Relaxed surfaces of Y5Zr16N24 (P-3m1)

Miller indices refer to the conventional cell with roughly a = 6.5 Å, c = 15.8 Å. A slab's termination, or an adsorbate's site, needn't be the most stable one. Unless it was free, the lattice is the bulk crystal's, which may come from another functional.

A (01-12) slab (72 N, 15 Y and 48 Zr atoms), relaxed in r2SCAN with the first 45 atoms held:
135
Lattice="6.5734 0 0 0 19.9269 0 0 0 27.4772" pbc="T T F"
Zr 0 0.202 12.349
N 1.726 5.139 12.322
N 4.847 5.139 12.322
Y 3.287 3.253 12.537
N 1.612 8.241 12.511
N 4.962 8.241 12.511
Zr 0 9.864 12.543
Zr 3.287 9.907 12.529
Y 0 13.216 12.537
Y 3.287 13.216 12.537
N 1.646 14.996 12.456
N 4.928 14.996 12.456
Zr 3.287 16.525 12.546
Zr 0 16.568 12.532
Zr 3.287 19.865 12.49
Zr 3.287 6.567 12.585
N 1.646 11.436 12.619
N 4.928 11.436 12.619
N 1.612 18.192 12.564
N 4.962 18.192 12.564
Zr 0 6.304 12.726
N 1.726 1.367 12.753
N 4.847 1.367 12.753
N 3.287 6.944 14.592
N 0 6.847 14.776
N 0 9.935 14.822
N 0 16.623 14.79
N 3.287 16.62 14.788
Zr 1.613 1.594 14.869
Zr 4.961 1.594 14.869
Zr 1.674 8.163 14.877
Zr 4.899 8.163 14.877
N 3.287 9.898 14.892
Zr 1.654 11.502 14.895
Zr 4.919 11.502 14.895
Y 1.643 14.842 14.873
Y 4.93 14.842 14.873
Zr 1.632 18.183 14.852
Zr 4.941 18.183 14.852
N 3.287 19.75 14.925
N 0 19.787 14.855
N 3.287 2.911 14.971
N 0 13.064 14.958
N 3.287 13.062 14.957
N 0 2.814 15.155
N 1.51 1.961 7.698
N 5.064 1.961 7.698
Y 3.287 9.943 7.834
Y 0 9.961 7.835
N 1.64 11.744 7.796
N 4.934 11.744 7.796
Zr 0 3.389 7.878
N 1.631 5.146 7.929
N 4.942 5.146 7.929
N 1.635 8.185 7.904
N 4.939 8.185 7.904
N 1.652 14.896 7.903
N 4.921 14.896 7.903
Y 0 0.241 8.015
Zr 3.287 6.566 8.007
Zr 0 6.663 8.035
Zr 0 13.291 7.98
Zr 3.287 13.313 7.97
Zr 3.287 16.631 8.038
Zr 3.287 2.873 8.148
Zr 0 16.546 8.059
N 1.578 17.948 8.059
N 4.995 17.948 8.059
N 0 3.66 9.891
N 3.287 3.541 10.147
N 3.287 6.654 10.097
N 0 13.323 10.105
N 3.287 13.324 10.094
Zr 1.616 4.86 10.212
Zr 4.958 4.86 10.212
N 0 6.641 10.165
Zr 1.643 8.298 10.24
Zr 4.93 8.298 10.24
N 0 9.826 10.204
N 3.287 9.827 10.195
Y 1.647 11.554 10.215
Y 4.927 11.554 10.215
Zr 1.655 14.905 10.219
Zr 4.918 14.905 10.219
N 0 16.535 10.204
N 3.287 16.548 10.183
Zr 1.678 18.285 10.193
Zr 4.895 18.285 10.193
N 0 19.622 10.275
N 3.287 19.514 10.462
N 1.558 8.421 17.005
N 5.015 8.421 17.005
Zr 0 3.266 17.141
Zr 3.287 3.509 17.059
N 1.642 1.475 17.241
N 4.932 1.475 17.241
N 1.65 11.517 17.212
N 4.924 11.517 17.212
Zr 0 13.187 17.185
Zr 3.287 13.155 17.186
Y 0 16.507 17.186
Y 3.287 16.501 17.185
N 1.648 18.233 17.202
N 4.926 18.233 17.202
Zr 0 19.734 17.18
Zr 3.287 19.746 17.169
Zr 0 9.814 17.286
N 1.642 14.736 17.301
N 4.932 14.736 17.301
Y 0 6.52 17.366
Zr 3.287 9.563 17.381
N 1.58 4.619 17.453
N 4.994 4.619 17.453
Zr 1.659 1.517 19.335
Zr 4.915 1.517 19.335
N 3.287 2.913 19.345
N 0 10.313 19.32
N 3.287 10.262 19.332
Zr 1.651 11.512 19.38
Zr 4.922 11.512 19.38
Zr 1.644 14.786 19.432
Zr 4.929 14.786 19.432
N 0 19.825 19.45
N 0 5.994 19.507
N 0 13.259 19.493
N 3.287 13.255 19.505
N 3.287 19.853 19.488
N 0 2.912 19.562
Zr 1.648 4.786 19.617
Zr 4.926 4.786 19.617
N 0 16.344 19.607
N 3.287 16.343 19.607
Y 1.643 18.12 19.577
Y 4.931 18.12 19.577
N 3.287 5.654 20.241

A (0001) slab (48 N, 10 Y and 32 Zr atoms), relaxed in r2SCAN:
90
Lattice="6.5734 0 0 0 11.3855 0 0 0 31.6539" pbc="T T F"
Y 0 11.375 7.985
N 0 1.72 9.3
N 1.52 10.517 9.289
N 5.053 10.517 9.289
N 1.627 4.72 9.401
N 4.946 4.72 9.401
N 0 7.616 9.442
N 3.287 7.638 9.392
N 3.287 1.864 9.499
Zr 0 3.76 10.161
Zr 3.287 3.799 10.192
Zr 1.644 6.63 10.168
Zr 4.929 6.63 10.168
Zr 3.287 9.498 10.165
Zr 1.699 0.975 10.439
Zr 4.874 0.975 10.439
Zr 0 9.405 10.423
N 1.666 8.569 11.749
N 4.907 8.569 11.749
N 1.615 2.843 11.792
N 4.959 2.843 11.792
N 0 5.681 11.779
N 3.287 5.687 11.778
N 3.287 11.349 11.775
N 0 0.003 11.859
Zr 1.639 4.73 13.028
Zr 4.935 4.73 13.028
Zr 3.287 7.622 13.021
Zr 0 1.881 13.111
Zr 3.287 1.897 13.13
Zr 0 7.579 13.072
Zr 1.651 10.447 13.104
Zr 4.923 10.447 13.104
N 0 3.815 14.304
N 3.287 3.814 14.307
N 1.641 6.639 14.286
N 4.933 6.639 14.286
N 0 9.469 14.336
N 3.287 9.463 14.336
N 1.641 0.951 14.366
N 4.933 0.951 14.366
Y 1.643 2.846 15.827
Y 4.93 2.846 15.827
Y 0 5.702 15.809
Y 3.287 5.703 15.79
Y 1.643 8.539 15.827
Y 4.93 8.539 15.827
Y 3.287 11.376 15.845
Y 0 11.375 15.864
N 0 1.878 17.347
N 1.646 4.742 17.288
N 4.927 4.742 17.288
N 0 7.615 17.318
N 3.287 7.609 17.318
N 3.287 1.878 17.35
N 1.646 10.44 17.368
N 4.927 10.44 17.368
Zr 0 3.795 18.524
Zr 3.287 3.812 18.543
Zr 1.636 6.631 18.55
Zr 4.937 6.631 18.55
Zr 1.648 0.963 18.626
Zr 4.926 0.963 18.626
Zr 0 9.456 18.633
Zr 3.287 9.5 18.582
N 3.287 5.69 19.795
N 0 0.005 19.876
N 3.287 0.011 19.875
N 1.672 2.85 19.862
N 4.902 2.85 19.862
N 0 5.729 19.879
N 1.62 8.509 19.905
N 4.953 8.509 19.905
Zr 1.587 4.718 21.215
Zr 4.986 4.718 21.215
Zr 3.287 7.673 21.231
Zr 0 1.893 21.462
Zr 3.287 1.933 21.493
Zr 0 7.58 21.489
Zr 1.642 10.448 21.486
Zr 4.931 10.448 21.486
N 0 3.829 22.154
N 3.287 9.463 22.212
N 1.66 0.972 22.253
N 4.914 0.972 22.253
N 0 9.44 22.262
N 3.287 3.973 22.354
N 1.766 6.561 22.365
N 4.807 6.561 22.365
Y 3.287 5.703 23.668

A (01-13) slab (72 N, 15 Y and 48 Zr atoms), relaxed in r2SCAN with the first 56 atoms held:
135
Lattice="6.5734 0 0 -3.2867 23.6456 0 0 0 27.5845" pbc="T T F"
N 1.646 3.926 11.535
N 4.928 3.926 11.535
N 3.287 15.568 11.587
Zr 3.287 2.41 11.748
Zr -1.613 14.258 11.748
Zr 1.613 14.258 11.748
Zr 0 2.371 11.771
N 0 15.509 11.787
N 1.612 0.773 12.06
N 4.962 0.773 12.06
N 0 12.555 12.077
N 3.287 12.532 12.153
Zr 1.632 10.982 12.39
Zr 4.941 10.982 12.39
N -1.56 21.34 12.488
N 1.56 21.34 12.488
Zr 0 22.793 12.463
N 0 9.44 12.638
N 3.287 9.437 12.637
Zr 3.287 22.562 12.653
Y 1.643 7.711 13.071
Y 4.93 7.711 13.071
Y 0 19.534 13.071
N 0 5.985 13.506
N 3.287 5.982 13.505
Zr 3.287 16.506 13.49
Zr 0 16.275 13.68
N -1.56 17.728 13.655
N 1.56 17.728 13.655
Zr 1.654 4.44 13.753
Zr 4.919 4.44 13.753
N 0 2.89 13.99
N 3.287 2.868 14.066
N -1.675 14.65 14.083
N 1.675 14.65 14.083
Zr 1.674 1.165 14.395
Zr 4.899 1.165 14.395
Zr 0 13.012 14.395
Zr 3.287 13.051 14.372
N 0 23.559 14.356
N 1.641 11.496 14.608
N 4.932 11.496 14.608
N 3.287 23.5 14.556
Y 0 9.767 15.04
Y 3.287 9.767 15.04
N 1.641 8.038 15.472
N 4.932 8.038 15.472
N 0 19.68 15.524
Zr 0 6.522 15.685
Zr 3.287 6.483 15.708
Zr -1.674 18.369 15.685
Zr 1.674 18.369 15.685
N 3.287 19.621 15.724
N 1.675 4.884 15.997
N 4.899 4.884 15.997
N 3.287 16.666 16.014
N 0 11.339 7.795
N 3.287 11.295 7.808
Zr 1.636 10.074 8.002
Zr 4.937 10.074 8.002
N 0 8.361 8.21
N 3.287 8.361 8.228
Zr 3.287 18.305 8.496
Zr 1.642 6.849 8.601
Zr 4.932 6.849 8.601
N 0 5.307 8.74
N 3.287 5.305 8.747
N -1.742 17.111 8.981
N 1.742 17.111 8.981
Y 1.645 3.539 9.149
Y 4.929 3.539 9.149
Y 3.287 15.346 9.261
N 0 1.83 9.509
N 3.287 1.852 9.518
Zr 0 12.332 9.614
Zr 3.287 12.12 9.73
N -1.729 13.617 9.715
N 1.729 13.617 9.715
N 3.287 19.874 9.655
Zr 1.624 0.373 9.978
Zr 4.949 0.373 9.978
N 1.629 10.527 10.111
N 4.945 10.527 10.111
Zr 0 17.33 10.063
N 0 22.388 10.074
N 3.287 22.529 10.356
Zr 0 8.908 10.48
Zr 3.287 8.877 10.489
Zr -1.615 20.873 10.457
Zr 1.615 20.873 10.457
N 1.643 7.307 10.668
N 4.93 7.307 10.668
N 0 19.35 10.71
Y 0 5.605 11.147
Y 3.287 5.609 11.146
N 0 16.68 16.114
Zr -1.639 15.032 16.307
Zr 1.639 15.032 16.307
N 1.564 1.762 16.437
N 5.01 1.762 16.437
Zr 0 3.154 16.406
Zr 3.287 2.987 16.523
N 0 13.544 16.681
N 3.287 13.541 16.665
Y 3.287 23.345 16.897
Y -1.641 11.87 16.981
Y 1.641 11.87 16.981
Zr 0 20.721 17.334
N 0 10.095 17.465
N 3.287 10.091 17.466
N -1.777 21.716 17.547
N 1.777 21.716 17.547
Zr 3.287 20.304 17.65
N 0 6.939 17.895
N 3.287 6.934 17.902
Zr 1.642 8.483 17.867
Zr 4.931 8.483 17.867
N -1.656 18.568 17.964
N 1.656 18.568 17.964
Zr 1.648 5.223 18.144
Zr 4.925 5.223 18.144
Zr 3.287 17.071 18.142
Zr 0 17.172 18.16
N 0 4.032 18.32
N 3.287 3.994 18.346
N -1.654 15.626 18.575
N 1.654 15.626 18.575
Y 0 13.935 19.01
Y 3.287 13.913 19.017
N -1.643 12.265 19.341
N 1.643 12.265 19.341
Zr 0 10.607 19.554
Zr 3.287 10.602 19.551
N 1.642 9.333 19.733
N 4.932 9.333 19.733

A (01-11) slab (96 N, 20 Y and 64 Zr atoms), relaxed in r2SCAN:
180
Lattice="6.5734 0 0 0 34.6329 0 0 0 26.0526" pbc="T T F"
N 0 18.763 7.605
N 3.287 1.577 7.697
Y 3.287 7.842 7.775
Y 0 7.852 7.786
N 1.646 27.144 8.086
N 4.928 27.144 8.086
N 0 1.105 8.241
N 3.287 18.262 8.192
N 1.648 9.434 8.258
N 4.925 9.434 8.258
Zr 1.637 19.466 8.414
Zr 4.936 19.466 8.414
Zr 0 28.272 8.449
Zr 3.287 28.302 8.448
Zr 1.651 2.294 8.488
Zr 4.922 2.294 8.488
Zr 0 10.943 8.864
Zr 3.287 10.895 8.859
N 3.287 21.254 8.971
N 1.664 29.953 9.033
N 4.909 29.953 9.033
N 0 4.078 9.122
N 1.624 12.447 9.183
N 4.949 12.447 9.183
N 0 21.19 9.173
N 3.287 4.007 9.305
Zr 0 31.364 9.549
Zr 1.654 5.359 9.624
Zr 4.919 5.359 9.624
Zr 1.63 22.542 9.55
Zr 4.943 22.542 9.55
Zr 3.287 31.536 9.567
Zr 3.287 13.897 9.74
Zr 0 14.078 9.727
N 0 24.099 9.817
N 3.287 24.117 9.859
Y 1.646 25.838 9.905
Y 4.928 25.838 9.905
N 0 6.993 10.007
N 3.287 6.982 10.001
N 1.563 32.74 9.993
N 5.01 32.74 9.993
N 1.72 15.315 10.086
N 4.853 15.315 10.086
Y 3.287 17.206 10.114
Y 0 0.011 10.153
Y 1.643 8.616 10.528
Y 4.93 8.616 10.528
N 1.711 19.075 10.548
N 4.862 19.075 10.548
N 0 27.669 10.539
N 3.287 27.678 10.536
N 1.572 1.868 10.613
N 5.002 1.868 10.613
N 0 10.339 10.883
N 3.287 10.336 10.892
Zr 1.656 29.156 11.132
Zr 4.917 29.156 11.132
Zr 0 20.045 11.208
Zr 3.287 20.293 11.215
Zr 3.287 2.816 11.29
Zr 0 3.085 11.295
Zr 1.634 11.832 11.438
Zr 4.94 11.832 11.438
N 3.287 30.76 11.549
N 1.655 22.075 11.573
N 4.919 22.075 11.573
N 0 30.711 11.577
N 1.637 4.866 11.75
N 4.936 4.866 11.75
N 0 13.437 11.765
N 3.287 13.404 11.807
Zr 0 23.704 12.069
Zr 3.287 23.713 12.063
Zr 1.654 32.484 12.127
Zr 4.92 32.484 12.127
Zr 1.634 15.172 12.229
Zr 4.94 15.172 12.229
Zr 0 6.413 12.258
Zr 3.287 6.391 12.252
N 1.639 25.183 12.334
N 4.935 25.183 12.334
N 0 33.657 12.596
N 3.287 16.351 12.679
N 3.287 33.554 12.712
N 1.647 7.88 12.786
N 4.926 7.88 12.786
N 0 16.261 12.794
Y 0 26.863 12.826
Y 3.287 26.854 12.833
Y 3.287 9.641 13.227
Y 0 9.651 13.22
N 0 2.951 13.341
N 3.287 20.243 13.259
N 1.64 28.624 13.267
N 4.934 28.624 13.267
N 0 20.153 13.373
N 3.287 2.848 13.456
N 1.648 11.322 13.719
N 4.925 11.322 13.719
Zr 1.653 21.332 13.823
Zr 4.921 21.332 13.823
Zr 0 30.113 13.801
Zr 3.287 30.091 13.795
Zr 1.633 4.02 13.926
Zr 4.941 4.02 13.926
Zr 0 12.791 13.99
Zr 3.287 12.8 13.984
N 0 23.1 14.245
N 3.287 23.067 14.288
N 1.65 31.638 14.303
N 4.924 31.638 14.303
N 0 5.744 14.504
N 3.287 5.794 14.475
N 1.632 14.429 14.48
N 4.941 14.429 14.48
Zr 1.653 24.672 14.614
Zr 4.92 24.672 14.614
Zr 0 16.211 14.837
Zr 3.287 16.459 14.845
Zr 3.287 33.419 14.758
Zr 0 33.689 14.763
Zr 1.631 7.348 14.92
Zr 4.943 7.348 14.92
N 0 26.169 15.161
N 3.287 26.166 15.17
N 1.715 0.004 15.439
N 4.858 0.004 15.439
N 0 8.826 15.516
N 3.287 8.836 15.514
N 1.576 17.429 15.505
N 4.998 17.429 15.505
Y 1.643 27.888 15.525
Y 4.93 27.888 15.525
Y 3.287 1.861 15.9
Y 0 19.299 15.939
N 1.566 21.189 15.966
N 5.007 21.189 15.966
N 3.287 29.512 16.046
N 1.723 3.765 16.06
N 4.85 3.765 16.06
Y 1.641 10.667 16.147
Y 4.932 10.667 16.147
N 0 29.522 16.051
N 0 12.387 16.194
N 3.287 12.405 16.236
Zr 3.287 22.426 16.326
Zr 0 22.607 16.312
Zr 1.632 31.145 16.429
Zr 4.941 31.145 16.429
Zr 0 4.969 16.486
Zr 3.287 5.141 16.504
Zr 1.657 13.962 16.502
Zr 4.917 13.962 16.502
N 0 32.497 16.747
N 3.287 15.315 16.88
N 1.662 24.057 16.869
N 4.911 24.057 16.869
N 3.287 32.426 16.931
N 1.623 6.551 17.019
N 4.951 6.551 17.019
N 0 15.25 17.082
Zr 0 25.609 17.194
Zr 3.287 25.561 17.189
Zr 0 8.202 17.605
Zr 3.287 8.233 17.603
Zr 1.649 17.039 17.638
Zr 4.924 17.039 17.638
Zr 1.635 34.21 17.565
Zr 4.938 34.21 17.565
N 3.287 0.767 17.812
N 1.638 27.07 17.795
N 4.935 27.07 17.795
N 0 18.242 17.861
N 1.641 9.36 17.967
N 4.932 9.36 17.967
Y 0 28.663 18.278
Y 3.287 28.652 18.266
N 0 0.294 18.356
N 3.287 17.742 18.447

A (01-13) slab (72 N, 15 Y and 48 Zr atoms), relaxed in r2SCAN with the first 57 atoms held:
135
Lattice="6.5734 0 0 -3.2867 23.6456 0 0 0 28.1776" pbc="T T F"
Zr 3.287 2.41 11.748
Zr -1.613 14.258 11.748
Zr 1.613 14.258 11.748
Zr 0 2.371 11.771
N 0 15.509 11.787
N 1.612 0.773 12.06
N 4.962 0.773 12.06
N 0 12.555 12.077
N 3.287 12.532 12.153
Zr 1.632 10.982 12.39
Zr 4.941 10.982 12.39
N -1.56 21.34 12.488
N 1.56 21.34 12.488
Zr 0 22.793 12.463
N 0 9.44 12.638
N 3.287 9.437 12.637
Zr 3.287 22.562 12.653
Y 1.643 7.711 13.071
Y 4.93 7.711 13.071
Y 0 19.534 13.071
N 0 5.985 13.506
N 3.287 5.982 13.505
Zr 3.287 16.506 13.49
Zr 0 16.275 13.68
N -1.56 17.728 13.655
N 1.56 17.728 13.655
Zr 1.654 4.44 13.753
Zr 4.919 4.44 13.753
N 0 2.89 13.99
N 3.287 2.868 14.066
N -1.675 14.65 14.083
N 1.675 14.65 14.083
Zr 1.674 1.165 14.395
Zr 4.899 1.165 14.395
Zr 0 13.012 14.395
Zr 3.287 13.051 14.372
N 0 23.559 14.356
N 1.641 11.496 14.608
N 4.932 11.496 14.608
N 3.287 23.5 14.556
Y 0 9.767 15.04
Y 3.287 9.767 15.04
N 1.641 8.038 15.472
N 4.932 8.038 15.472
N 0 19.68 15.524
Zr 0 6.522 15.685
Zr 3.287 6.483 15.708
Zr -1.674 18.369 15.685
Zr 1.674 18.369 15.685
N 3.287 19.621 15.724
N 1.675 4.884 15.997
N 4.899 4.884 15.997
N 3.287 16.666 16.014
N 0 16.644 16.09
Zr -1.654 15.094 16.328
Zr 1.654 15.094 16.328
Zr 0 3.259 16.4
N 3.287 11.312 7.79
N 0 11.375 7.786
Zr 1.635 10.1 7.997
Zr 4.938 10.1 7.997
N 0 8.382 8.205
N 3.287 8.374 8.216
Zr 1.644 6.87 8.598
Zr 4.929 6.87 8.598
N 0 5.31 8.728
N 3.287 5.31 8.732
Y 1.645 3.553 9.113
Y 4.928 3.553 9.113
Y 3.287 15.33 9.334
N 0 1.854 9.525
N 3.287 1.886 9.55
Zr 0 12.332 9.615
Zr 3.287 12.136 9.715
N -1.772 13.729 9.653
N 1.772 13.729 9.653
Zr 1.623 0.317 9.976
Zr 4.951 0.317 9.976
N 3.287 19.661 9.975
N 1.62 10.569 10.107
N 4.954 10.569 10.107
N 0 22.554 10.056
N 3.287 22.595 10.246
Zr -1.65 20.684 10.444
Zr 1.65 20.684 10.444
Zr 0 8.938 10.463
Zr 3.287 8.91 10.473
N 1.644 7.33 10.666
N 4.929 7.33 10.666
N 0 19.538 10.781
Y 0 5.608 11.13
Y 3.287 5.609 11.13
N 1.642 3.906 11.456
N 4.931 3.906 11.456
N 3.287 15.596 11.5
N 1.553 1.796 16.408
N 5.021 1.796 16.408
Zr 3.287 3.027 16.536
N 0 13.58 16.664
N 3.287 13.58 16.654
Y 3.287 23.419 16.906
Y -1.641 11.881 16.974
Y 1.641 11.881 16.974
Zr 0 20.757 17.307
N 0 10.158 17.439
N 3.287 10.158 17.436
N -1.778 21.745 17.53
N 1.778 21.745 17.53
Zr 1.642 8.592 17.631
Zr 4.932 8.592 17.631
Zr 3.287 20.345 17.633
N 0 7.014 17.979
N 3.287 6.997 17.986
N -1.656 18.566 17.978
N 1.656 18.566 17.978
Zr 3.287 17.102 18.165
Zr 0 17.191 18.171
N 0 3.993 18.332
N 3.287 3.941 18.369
Zr 1.652 5.184 18.466
Zr 4.922 5.184 18.466
N -1.65 15.625 18.585
N 1.65 15.625 18.585
Y 0 13.94 18.992
Y 3.287 13.919 19.006
N -1.645 12.198 19.375
N 1.645 12.198 19.375
Zr 0 10.632 19.514
Zr 3.287 10.629 19.511
N 1.643 9.149 19.871
N 4.931 9.149 19.871
Zr 0 7.405 20.109
Zr 3.287 7.405 20.114
N 1.644 6.206 20.319
N 4.93 6.206 20.319

A (01-11) slab (48 N, 10 Y and 32 Zr atoms), relaxed in r2SCAN with the first 34 atoms held:
90
Lattice="6.5734 0 0 -3.2867 17.3164 0 0 0 25.7667" pbc="T T F"
Zr -1.632 11.881 11.219
Zr 1.632 11.881 11.219
Zr 3.287 2.887 11.342
Zr 0 3.179 11.278
N 1.675 4.81 11.658
N 4.899 4.81 11.658
N 0 13.424 11.655
N 3.287 13.37 11.712
Zr 0 6.41 12.125
Zr 3.287 6.365 12.128
Zr -1.613 15.091 12.136
Zr 1.613 15.091 12.136
N 1.641 7.858 12.625
N 4.932 7.858 12.625
N 3.287 16.331 12.589
N 0 16.187 12.74
Y 0 9.594 13.026
Y 3.287 9.594 13.026
N 0 3 13.312
N -1.641 11.33 13.428
N 1.641 11.33 13.428
N 3.287 2.857 13.464
Zr 1.613 4.097 13.916
Zr 4.961 4.097 13.916
Zr 0 12.778 13.927
Zr 3.287 12.823 13.925
N 3.287 5.818 14.341
N 0 5.764 14.398
N -1.675 14.378 14.394
N 1.675 14.378 14.394
Zr 3.287 16.301 14.71
Zr 1.632 7.307 14.834
Zr 4.941 7.307 14.834
Zr 0 16.009 14.774
Y 0 7.844 7.645
Y 3.287 7.845 7.632
N 3.287 1.464 7.753
N -1.648 9.449 8.094
N 1.648 9.449 8.094
N 0 1.036 8.294
Zr 1.656 2.225 8.509
Zr 4.918 2.225 8.509
Zr 3.287 10.926 8.679
Zr 0 10.963 8.68
N 0 4.063 9.037
N -1.629 12.491 9.009
N 1.629 12.491 9.009
N 3.287 4.006 9.186
Zr 1.662 5.329 9.497
Zr 4.911 5.329 9.497
Zr 3.287 13.974 9.604
Zr 0 14.135 9.59
N 0 6.986 9.877
N 3.287 6.975 9.87
N -1.715 15.342 10.007
N 1.715 15.342 10.007
Y 0 0.016 10.244
Y 1.644 8.615 10.36
Y 4.929 8.615 10.36
N 1.573 1.902 10.635
N 5.001 1.902 10.635
N 0 10.361 10.711
N 3.287 10.357 10.718
N 0 8.819 15.375
N 3.287 8.828 15.371
N -1.573 17.278 15.414
N 1.573 17.278 15.414
Y 3.287 1.833 15.771
N 1.718 3.801 16.026
N 4.855 3.801 16.026
Y -1.641 10.599 15.958
Y 1.641 10.599 15.958
N 0 12.315 16.05
N 3.287 12.331 16.092
Zr 0 4.994 16.447
Zr 3.287 5.15 16.452
Zr -1.666 13.87 16.46
Zr 1.666 13.87 16.46
N 1.625 6.579 16.934
N 4.949 6.579 16.934
N 3.287 15.18 16.872
N 0 15.122 17.028
Zr 0 8.226 17.49
Zr 3.287 8.252 17.485
Zr -1.653 16.959 17.542
Zr 1.653 16.959 17.542
N 3.287 0.836 17.745
N -1.641 9.388 17.827
N 1.641 9.388 17.827
N 0 0.391 18.313
